Relaxed structures: Fm-3m SrF2(110) on Fd-3m CoCr2O4(110)

2 cells of SrF2(110) on 1 of CoCr2O4(110), with [001] along [1-10]; the film is strained by +1.7% and +1.7% in the plane and −1.4% along its normal. The learned potential PET-MAD placed the film on the substrate, for up to three pairs of terminations. DFT then relaxed up to 6 Å on each side of the interface, with the rest of the substrate held and the rest of the film rigid, and the same atoms of each slab alone.

The interface (14 Co, 28 Cr, 36 F, 56 O and 18 Sr atoms), relaxed in r2SCAN+rVV10:
152
Lattice="5.8707 0 0 0 8.3025 0 0 0 51.84" pbc="T T F"
O 2.947 0.71 6.698
O 2.936 5.435 7.084
Cr 2.939 7.324 7.124
Co 2.937 2.014 8.1
O 1.422 3.236 8.412
O 4.452 3.236 8.414
Cr 1.599 5.065 8.488
Cr 4.272 5.063 8.491
O 1.546 7.075 8.454
O 4.326 7.072 8.459
Co 0 8.095 8.71
O 0.002 5.113 9.599
Cr 0.003 3.056 9.677
O 2.934 5.313 9.86
Cr 2.935 7.27 9.944
O 2.935 0.911 9.977
O 0 1.134 9.993
Cr 1.482 1.072 11.334
Cr 4.389 1.073 11.333
O 1.306 3.016 11.315
O 4.564 3.016 11.315
Co 0 6.178 11.309
O 1.574 7.364 11.348
O 4.295 7.364 11.349
Co 2.935 4.059 11.383
O 2.935 0.947 12.668
O 0 1.129 12.668
Cr 0 3.113 12.796
Cr 2.935 7.265 12.796
O 0 5.098 12.925
O 2.935 5.28 12.925
Co 0 0 14.264
Co 2.935 2.076 14.264
O 1.339 3.204 14.264
O 4.532 3.204 14.264
Cr 1.468 5.189 14.264
Cr 4.403 5.189 14.264
O 1.596 7.174 14.264
O 4.275 7.174 14.264
O 0 5.098 15.603
O 2.935 5.28 15.603
Cr 0 3.113 15.732
Cr 2.935 7.265 15.732
O 2.935 0.947 15.86
O 0 1.129 15.86
Cr 1.468 1.038 17.2
Cr 4.403 1.038 17.2
O 1.339 3.023 17.2
O 4.532 3.023 17.2
Co 2.935 4.151 17.2
Co 0 6.227 17.2
O 1.596 7.356 17.2
O 4.275 7.356 17.2
O 2.935 0.947 18.539
O 0 1.129 18.539
Cr 0 3.113 18.667
Cr 2.935 7.265 18.667
O 0 5.098 18.796
O 2.935 5.28 18.796
Co 0 0 20.135
Co 2.935 2.076 20.135
O 1.339 3.204 20.135
O 4.532 3.204 20.135
Cr 1.468 5.189 20.135
Cr 4.403 5.189 20.135
O 1.596 7.174 20.135
O 4.275 7.174 20.135
O 0 5.098 21.474
O 2.935 5.28 21.474
Cr 0 3.113 21.603
Cr 2.935 7.265 21.603
O 2.935 0.947 21.731
O 0 1.129 21.731
Cr 4.392 1.048 23.061
Cr 1.473 1.05 23.062
O 1.316 3.008 23.061
O 4.539 3.01 23.064
Co 2.924 4.111 23.061
Co 0.003 6.202 23.077
O 1.598 7.361 23.062
O 4.273 7.357 23.077
O 2.936 0.951 24.404
O 5.862 1.111 24.399
Cr 2.922 7.266 24.518
Cr 5.84 3.078 24.61
O 2.91 5.298 24.6
O 5.859 5.068 24.681
Co 5.802 7.99 25.615
O 1.427 3.192 25.849
O 4.453 3.201 25.919
Cr 1.497 5.093 25.957
Cr 4.354 5.115 25.966
O 1.567 7.126 25.957
O 4.225 7.121 26.05
Co 2.89 2.096 26.14
O 2.915 5.304 27.297
O 3.081 0.831 27.4
Cr 2.788 7.288 27.457
F 1.24 7.282 28.696
Sr 5.087 1.131 28.98
F 3.988 7.189 29.046
F 0.623 3.063 29.093
Sr 5.044 4.959 29.118
F 3.762 3.042 29.259
F 0.67 0.895 30.985
F 3.61 0.921 31.014
Sr 2.13 3.025 30.974
F 0.673 5.203 31.009
Sr 2.179 7.209 31.041
F 3.575 5.159 31.063
Sr 5.08 0.966 33.022
F 0.653 3.04 33.011
F 3.625 3.036 33.023
Sr 5.08 5.115 33.045
F 0.678 7.195 33.032
F 3.641 7.196 33.048
F 0.693 0.964 35.036
F 3.595 0.966 35.036
Sr 2.145 3.041 35.037
F 0.693 5.115 35.036
F 3.595 5.117 35.036
Sr 2.145 7.192 35.037
Sr 5.08 0.965 37.048
F 0.66 3.042 37.048
F 3.629 3.04 37.048
Sr 5.08 5.116 37.048
F 0.66 7.193 37.048
F 3.629 7.191 37.048
F 0.693 0.964 39.06
F 3.595 0.966 39.06
Sr 2.145 3.041 39.06
F 0.693 5.115 39.06
F 3.595 5.117 39.06
Sr 2.145 7.192 39.06
Sr 5.08 0.966 41.047
Sr 5.08 5.117 41.047
F 0.666 3.039 41.086
F 3.626 3.04 41.086
F 0.666 7.191 41.086
F 3.626 7.191 41.086
F 0.697 0.962 43.058
F 3.59 0.963 43.058
F 0.697 5.113 43.058
F 3.59 5.114 43.058
Sr 2.144 3.038 43.155
Sr 2.144 7.189 43.155
Sr 5.08 0.961 44.929
Sr 5.08 5.112 44.929
F 0.559 3.037 45.062
F 3.73 3.037 45.062
F 0.559 7.188 45.062
F 3.73 7.188 45.062

The strained slab of Fm-3m SrF2(110) alone (36 F and 18 Sr atoms), relaxed in r2SCAN+rVV10:
54
Lattice="5.8707 0 0 0 8.3025 0 0 0 30.24" pbc="T T F"
F 0.546 3.001 7.106
F 3.717 3 7.106
F 0.546 7.152 7.106
F 3.717 7.151 7.106
Sr 5.066 0.925 7.238
Sr 5.066 5.076 7.238
Sr 2.131 3.002 9.014
Sr 2.131 7.154 9.014
F 0.685 0.926 9.11
F 3.578 0.927 9.111
F 0.685 5.077 9.11
F 3.578 5.078 9.111
Sr 5.067 0.928 11.12
F 0.651 3.003 11.084
F 3.611 3.003 11.083
Sr 5.067 5.079 11.12
F 0.651 7.154 11.084
F 3.611 7.154 11.083
F 0.68 0.928 13.108
F 3.582 0.929 13.108
Sr 2.131 3.004 13.108
F 0.68 5.079 13.108
F 3.582 5.081 13.108
Sr 2.131 7.155 13.108
Sr 5.066 0.929 15.12
F 0.646 3.005 15.12
F 3.615 3.003 15.12
Sr 5.066 5.08 15.12
F 0.646 7.156 15.12
F 3.615 7.154 15.12
F 0.68 0.928 17.132
F 3.582 0.929 17.131
Sr 2.131 3.004 17.132
F 0.68 5.079 17.132
F 3.582 5.081 17.131
Sr 2.131 7.155 17.132
Sr 5.067 0.929 19.119
Sr 5.067 5.081 19.119
F 0.652 3.003 19.158
F 3.613 3.003 19.158
F 0.652 7.154 19.158
F 3.613 7.154 19.158
F 0.683 0.926 21.13
F 3.577 0.927 21.129
F 0.683 5.077 21.13
F 3.577 5.078 21.129
Sr 2.131 3.002 21.226
Sr 2.131 7.153 21.226
Sr 5.066 0.924 23.001
Sr 5.066 5.075 23.001
F 0.545 3 23.134
F 3.716 3 23.134
F 0.545 7.152 23.134
F 3.716 7.151 23.134
